Relaxed structures from a DFT study of Ru(EtCp)2 adsorbed on hydroxylated anatase TiO2(001), with 4.7 terminal OH per nm²

They can include metastable forms and reference structures, such as a clean host or a free molecule. Learned potentials proposed many of the starting structures, and made any amorphous part.

A slab (C14H30O78RuTi36), relaxed in r2SCAN+rVV10 with the first 63 atoms held:
159
Lattice="11.3252 0 0 0 11.3252 0 0 0 36" pbc="T T F"
H 8.209 0.358 5
H 1.219 0.565 5.51
H 5.074 3.08 5.616
O 7.602 0.597 5.709
H 11.316 2.146 5.725
O 0.296 0.587 5.818
O 3.492 0.589 5.821
H 3.692 1.567 5.768
H 7.426 2.144 5.76
O 11.254 3.138 5.788
O 4.137 3.077 5.883
O 7.269 3.125 5.881
O 0.017 5.879 6.621
O 3.733 5.895 6.627
O 7.56 5.909 6.598
O 11.28 9.149 6.622
O 3.805 9.166 6.598
O 7.571 9.197 6.658
Ti 11.31 4.165 7.205
Ti 3.755 10.856 7.22
Ti 7.536 10.867 7.233
Ti 3.772 4.221 7.28
Ti 7.527 4.213 7.252
Ti 11.322 10.812 7.269
Ti -0.001 7.499 7.414
Ti 3.772 7.538 7.405
Ti 7.549 7.511 7.417
O 9.453 11.131 7.65
O 5.666 11.151 7.643
O 1.909 3.917 7.657
O 9.411 4.004 7.693
O 5.644 4.198 7.778
O 5.663 7.532 7.775
O 9.434 7.519 7.785
O 1.884 7.566 7.78
O 1.871 10.9 7.752
O 3.765 3.738 9.233
O 7.541 3.722 9.218
O 11.323 3.737 9.187
O 7.551 11.246 9.197
O 11.315 11.25 9.237
O 3.781 11.277 9.204
O 3.774 7.502 9.328
O 7.546 7.479 9.333
O 11.324 7.494 9.337
Ti 1.874 3.714 9.639
Ti 9.431 3.734 9.633
Ti 5.655 11.305 9.639
Ti 9.438 11.298 9.65
Ti 5.659 3.75 9.663
Ti 1.887 7.501 9.727
Ti 5.658 7.518 9.728
Ti 9.437 7.51 9.728
Ti 1.89 11.271 9.658
O 1.877 1.839 10.058
O 5.665 1.846 10.059
O 9.434 1.844 10.06
O 1.883 5.615 10.093
O 5.657 5.631 10.125
O 9.435 5.617 10.103
O 1.894 9.389 10.119
O 5.66 9.404 10.093
O 9.427 9.398 10.096
O 5.647 11.286 11.604
O 9.447 11.296 11.638
O 1.876 3.723 11.673
O 5.668 3.724 11.692
O 9.427 3.727 11.677
O 1.887 7.511 11.671
O 5.661 7.517 11.7
O 9.428 7.508 11.688
O 1.88 11.292 11.656
Ti 1.886 9.412 12.039
Ti 5.657 9.409 12.03
Ti 9.433 9.415 12.029
Ti 5.656 1.83 12.075
Ti 1.883 1.859 12.108
Ti 9.437 1.867 12.095
Ti 1.879 5.611 12.097
Ti 5.668 5.589 12.127
Ti 9.431 5.601 12.127
O 3.77 9.415 12.437
O 7.546 9.419 12.421
O 11.323 9.381 12.428
O 3.768 1.849 12.524
O 7.553 1.817 12.502
O 11.315 1.834 12.546
O 3.777 5.621 12.534
O 11.321 5.598 12.544
O 7.54 5.62 12.578
O 5.67 1.418 13.967
O 1.892 6.025 13.996
O 1.881 9.406 13.997
O 9.435 9.415 13.975
O 5.662 9.46 13.981
O 1.89 1.667 14.077
O 9.41 1.701 14.088
O 5.631 5.771 14.123
O 9.452 5.845 14.074
Ti 7.545 9.401 14.342
Ti 11.32 9.391 14.343
Ti 3.773 9.421 14.357
Ti 3.794 1.408 14.497
Ti 7.539 1.386 14.466
Ti 11.319 1.433 14.523
Ti 0.007 6.071 14.518
Ti 3.77 6.09 14.487
Ti 7.556 6.045 14.564
O 3.812 7.768 15.126
O 7.534 7.764 15.116
O 7.596 11.05 15.134
O 11.303 11.081 15.092
O 11.296 7.775 15.15
O 3.741 11.049 15.159
O 4.066 2.496 15.873
O 7.184 2.516 15.873
O 0.245 4.994 15.908
O 3.395 4.966 15.909
O 11.316 2.442 16.042
H 3.841 3.47 15.952
H 0.096 4.014 16.041
O 7.616 5.063 16.022
H 6.247 2.511 16.143
H 7.55 4.072 16.065
H 2.447 4.954 16.133
H 1.92 0.644 16.708
H 9.315 0.789 16.843
H 11.322 1.975 16.921
H 1.081 9.289 17.124
H 9.608 9.443 17.079
H 2.788 9.158 17.489
H 7.166 9.799 17.611
C 1.86 0.596 17.782
H 7.616 8.092 17.768
C 9.442 0.739 17.912
C 1.805 9.331 17.945
C 9.255 9.479 18.116
C 7.775 9.09 18.177
H 2.008 2.741 18.416
H 1.438 7.256 18.429
H 9.515 2.891 18.537
C 1.788 10.708 18.532
C 1.917 1.7 18.687
H 9.849 8.748 18.669
C 9.48 10.851 18.663
C 9.541 1.847 18.811
C 1.516 8.217 18.94
Ru 0.029 0.629 18.985
H 7.419 9.104 19.209
H 0.577 8.398 19.467
H 2.31 8.138 19.685
C 1.79 11.076 19.916
C 1.871 1.175 20.012
C 9.604 11.22 20.042
C 9.639 1.321 20.134
H 1.736 10.392 20.75
H 1.895 1.748 20.926
H 9.661 10.531 20.872
H 9.726 1.897 21.041

A slab (C14H30O78RuTi36), relaxed in r2SCAN+rVV10 with the first 63 atoms held:
159
Lattice="11.3252 0 0 0 11.3252 0 0 0 36" pbc="T T F"
H 8.209 0.358 5
H 1.219 0.565 5.51
H 5.074 3.08 5.616
O 7.602 0.597 5.709
H 11.316 2.146 5.725
O 0.296 0.587 5.818
O 3.492 0.589 5.821
H 3.692 1.567 5.768
H 7.426 2.144 5.76
O 11.254 3.138 5.788
O 4.137 3.077 5.883
O 7.269 3.125 5.881
O 0.017 5.879 6.621
O 3.733 5.895 6.627
O 7.56 5.909 6.598
O 11.28 9.149 6.622
O 3.805 9.166 6.598
O 7.571 9.197 6.658
Ti 11.31 4.165 7.205
Ti 3.755 10.856 7.22
Ti 7.536 10.867 7.233
Ti 3.772 4.221 7.28
Ti 7.527 4.213 7.252
Ti 11.322 10.812 7.269
Ti -0.001 7.499 7.414
Ti 3.772 7.538 7.405
Ti 7.549 7.511 7.417
O 9.453 11.131 7.65
O 5.666 11.151 7.643
O 1.909 3.917 7.657
O 9.411 4.004 7.693
O 5.644 4.198 7.778
O 5.663 7.532 7.775
O 9.434 7.519 7.785
O 1.884 7.566 7.78
O 1.871 10.9 7.752
O 3.765 3.738 9.233
O 7.541 3.722 9.218
O 11.323 3.737 9.187
O 7.551 11.246 9.197
O 11.315 11.25 9.237
O 3.781 11.277 9.204
O 3.774 7.502 9.328
O 7.546 7.479 9.333
O 11.324 7.494 9.337
Ti 1.874 3.714 9.639
Ti 9.431 3.734 9.633
Ti 5.655 11.305 9.639
Ti 9.438 11.298 9.65
Ti 5.659 3.75 9.663
Ti 1.887 7.501 9.727
Ti 5.658 7.518 9.728
Ti 9.437 7.51 9.728
Ti 1.89 11.271 9.658
O 1.877 1.839 10.058
O 5.665 1.846 10.059
O 9.434 1.844 10.06
O 1.883 5.615 10.093
O 5.657 5.631 10.125
O 9.435 5.617 10.103
O 1.894 9.389 10.119
O 5.66 9.404 10.093
O 9.427 9.398 10.096
O 1.879 11.288 11.648
O 5.669 11.293 11.622
O 9.43 11.289 11.633
O 1.879 3.723 11.672
O 5.663 3.728 11.69
O 9.429 3.726 11.681
O 1.886 7.51 11.676
O 5.651 7.518 11.695
O 9.434 7.506 11.688
Ti 1.885 9.411 12.037
Ti 5.656 9.416 12.028
Ti 9.431 9.411 12.026
Ti 5.662 1.845 12.098
Ti 1.891 1.854 12.097
Ti 9.431 1.858 12.098
Ti 1.879 5.605 12.099
Ti 5.659 5.596 12.123
Ti 9.432 5.595 12.126
O 3.77 9.427 12.431
O 7.546 9.385 12.422
O 11.32 9.385 12.43
O 3.772 1.833 12.53
O 7.553 1.836 12.524
O 11.32 1.824 12.527
O 3.772 5.618 12.53
O 11.319 5.599 12.547
O 7.537 5.619 12.579
O 5.672 1.57 14.029
O 1.891 5.992 14.008
O 1.881 9.423 13.994
O 5.662 9.446 13.978
O 9.431 9.426 13.982
O 1.877 1.641 14.051
O 9.436 1.621 14.058
O 5.625 5.801 14.109
O 9.445 5.85 14.076
Ti 3.771 9.437 14.35
Ti 7.544 9.376 14.336
Ti 11.319 9.393 14.343
Ti 0.008 1.406 14.495
Ti 3.776 1.427 14.521
Ti 7.542 1.388 14.505
Ti 0.003 6.076 14.519
Ti 3.769 6.1 14.489
Ti 7.548 6.029 14.557
O 3.798 7.78 15.11
O 7.532 7.755 15.134
O 11.306 7.78 15.149
O 7.554 11.047 15.117
O 11.314 11.07 15.116
O 3.77 11.057 15.164
O 3.846 2.478 15.924
O 0.203 5.025 15.931
O 7.513 2.402 16.024
O 0.005 2.47 16
H 3.783 3.47 16.005
H 0.098 4.035 16.021
O 3.455 5.021 15.957
O 7.561 4.988 15.969
H 7.533 3.997 16.078
H 2.523 5.029 16.232
H 9.354 0.555 16.642
H 11.041 2.079 16.838
H 7.469 1.933 16.891
H 5.52 0.676 16.974
H 5.983 9.348 17.045
H 8.852 9.202 17.188
H 10.563 9.179 17.55
C 9.406 0.571 17.718
H 3.565 9.481 17.74
H 4.148 7.81 17.769
C 5.706 0.57 18.031
C 9.573 9.321 18.003
C 5.7 9.298 18.102
C 4.26 8.793 18.228
H 9.385 2.761 18.26
C 9.485 10.72 18.527
C 9.43 1.727 18.573
H 9.339 7.255 18.589
H 6.382 8.585 18.571
C 5.855 10.65 18.715
H 5.672 2.685 18.766
Ru 7.665 0.53 19.024
C 5.771 1.632 18.985
C 9.35 8.242 19.052
H 3.97 8.722 19.278
H 8.398 8.39 19.566
H 10.142 8.252 19.803
C 9.515 1.259 19.919
C 9.544 11.157 19.889
C 6.014 10.955 20.106
C 5.959 1.048 20.273
H 9.549 1.877 20.803
H 9.597 10.513 20.754
H 6.148 10.23 20.895
H 6.049 1.583 21.206

A slab (C14H30O78RuTi36), relaxed in r2SCAN+rVV10 with the first 63 atoms held:
159
Lattice="11.3252 0 0 0 11.3252 0 0 0 36" pbc="T T F"
H 8.209 0.358 5
H 1.219 0.565 5.51
H 5.074 3.08 5.616
O 7.602 0.597 5.709
H 11.316 2.146 5.725
O 0.296 0.587 5.818
O 3.492 0.589 5.821
H 3.692 1.567 5.768
H 7.426 2.144 5.76
O 11.254 3.138 5.788
O 4.137 3.077 5.883
O 7.269 3.125 5.881
O 0.017 5.879 6.621
O 3.733 5.895 6.627
O 7.56 5.909 6.598
O 11.28 9.149 6.622
O 3.805 9.166 6.598
O 7.571 9.197 6.658
Ti 11.31 4.165 7.205
Ti 3.755 10.856 7.22
Ti 7.536 10.867 7.233
Ti 3.772 4.221 7.28
Ti 7.527 4.213 7.252
Ti 11.322 10.812 7.269
Ti -0.001 7.499 7.414
Ti 3.772 7.538 7.405
Ti 7.549 7.511 7.417
O 9.453 11.131 7.65
O 5.666 11.151 7.643
O 1.909 3.917 7.657
O 9.411 4.004 7.693
O 5.644 4.198 7.778
O 5.663 7.532 7.775
O 9.434 7.519 7.785
O 1.884 7.566 7.78
O 1.871 10.9 7.752
O 3.765 3.738 9.233
O 7.541 3.722 9.218
O 11.323 3.737 9.187
O 7.551 11.246 9.197
O 11.315 11.25 9.237
O 3.781 11.277 9.204
O 3.774 7.502 9.328
O 7.546 7.479 9.333
O 11.324 7.494 9.337
Ti 1.874 3.714 9.639
Ti 9.431 3.734 9.633
Ti 5.655 11.305 9.639
Ti 9.438 11.298 9.65
Ti 5.659 3.75 9.663
Ti 1.887 7.501 9.727
Ti 5.658 7.518 9.728
Ti 9.437 7.51 9.728
Ti 1.89 11.271 9.658
O 1.877 1.839 10.058
O 5.665 1.846 10.059
O 9.434 1.844 10.06
O 1.883 5.615 10.093
O 5.657 5.631 10.125
O 9.435 5.617 10.103
O 1.894 9.389 10.119
O 5.66 9.404 10.093
O 9.427 9.398 10.096
O 5.647 11.286 11.602
O 9.443 11.295 11.638
O 1.876 3.723 11.673
O 5.667 3.724 11.693
O 9.426 3.727 11.678
O 1.883 7.511 11.672
O 5.66 7.517 11.7
O 9.428 7.508 11.688
O 1.88 11.293 11.655
Ti 1.882 9.412 12.041
Ti 5.654 9.409 12.031
Ti 9.43 9.415 12.029
Ti 5.657 1.829 12.074
Ti 1.883 1.858 12.108
Ti 9.435 1.867 12.094
Ti 1.879 5.609 12.097
Ti 5.666 5.589 12.127
Ti 9.431 5.602 12.128
O 3.768 9.415 12.437
O 7.543 9.415 12.423
O 11.32 9.388 12.431
O 3.769 1.849 12.524
O 7.552 1.82 12.503
O 11.314 1.832 12.546
O 3.777 5.624 12.533
O 11.32 5.596 12.543
O 7.539 5.62 12.58
O 5.672 1.407 13.965
O 1.893 6.016 13.996
O 1.878 9.414 13.996
O 9.432 9.412 13.976
O 5.658 9.465 13.981
O 1.891 1.666 14.076
O 9.409 1.691 14.085
O 5.629 5.77 14.124
O 9.451 5.859 14.074
Ti 7.541 9.397 14.344
Ti 11.314 9.397 14.347
Ti 3.768 9.426 14.358
Ti 3.795 1.408 14.493
Ti 7.539 1.381 14.468
Ti 11.318 1.43 14.521
Ti 0.008 6.075 14.516
Ti 3.769 6.093 14.487
Ti 7.554 6.046 14.565
O 3.806 7.772 15.125
O 7.517 7.764 15.122
O 11.315 7.777 15.145
O 7.594 11.045 15.141
O 11.311 11.083 15.106
O 3.736 11.053 15.165
O 4.077 2.507 15.86
O 7.182 2.511 15.873
H 3.846 3.479 15.944
O 0.238 5.006 15.915
O 3.397 4.973 15.915
O 11.311 2.459 16.023
H 0.095 4.021 16.027
O 7.622 5.055 16.016
H 6.243 2.511 16.136
H 7.55 4.064 16.056
H 2.448 4.961 16.135
H 1.975 0.826 16.772
H 9.066 9.662 16.799
H 0.021 2.022 16.918
H 9.296 0.629 17.026
H 1.443 9.514 17.159
H 10.649 9.237 17.443
H 9.32 8.072 17.522
C 9.576 9.128 17.604
C 1.919 0.821 17.847
H 3.044 9.4 17.843
C 9.463 0.825 18.074
C 1.991 9.572 18.105
H 9.627 3.061 18.153
H 2.048 2.992 18.396
H 1.555 7.503 18.563
C 1.874 10.963 18.643
C 1.976 1.96 18.707
C 9.638 2.114 18.672
C 9.179 9.705 18.954
Ru 0.098 0.909 19.074
C 1.528 8.477 19.054
H 8.1 9.57 19.1
C 9.485 11.161 19.105
H 0.508 8.66 19.393
H 9.662 9.15 19.763
H 2.17 8.424 19.936
C 1.878 0.058 20.011
C 1.948 1.485 20.052
C 9.783 1.926 20.077
C 9.696 0.525 20.341
H 9.934 2.704 20.809
H 1.973 2.095 20.942
H 1.84 10.731 20.871
H 9.767 0.056 21.311

The free adsorbate (C14H18Ru), relaxed in r2SCAN+rVV10:
33
C14H18Ru
Ru 0.29 1.161 0.287
C 2.205 0.472 1.064
C 2.024 -0.052 -0.258
C 2.014 -1.493 -0.663
C 1.693 -2.451 0.477
C 1.925 1.069 -1.143
C 2.045 2.269 -0.377
C 2.217 1.898 0.99
H 2.312 -0.112 1.965
H 1.293 -1.624 -1.476
H 2.995 -1.749 -1.084
H 2.474 -2.434 1.239
H 1.608 -3.476 0.114
H 0.753 -2.176 0.958
H 1.788 1.01 -2.213
H 2.013 3.276 -0.763
H 2.337 2.575 1.822
C -1.643 1.424 -0.674
C -1.585 0.115 -0.096
C -1.787 -1.175 -0.822
C -3.265 -1.566 -0.892
C -1.418 0.286 1.316
C -1.37 1.685 1.603
C -1.51 2.39 0.369
H -1.77 1.637 -1.726
H -1.381 -1.085 -1.834
H -1.22 -1.968 -0.328
H -3.846 -0.796 -1.402
H -3.681 -1.685 0.11
H -3.399 -2.506 -1.43
H -1.346 -0.512 2.041
H -1.251 2.131 2.578
H -1.514 3.462 0.247
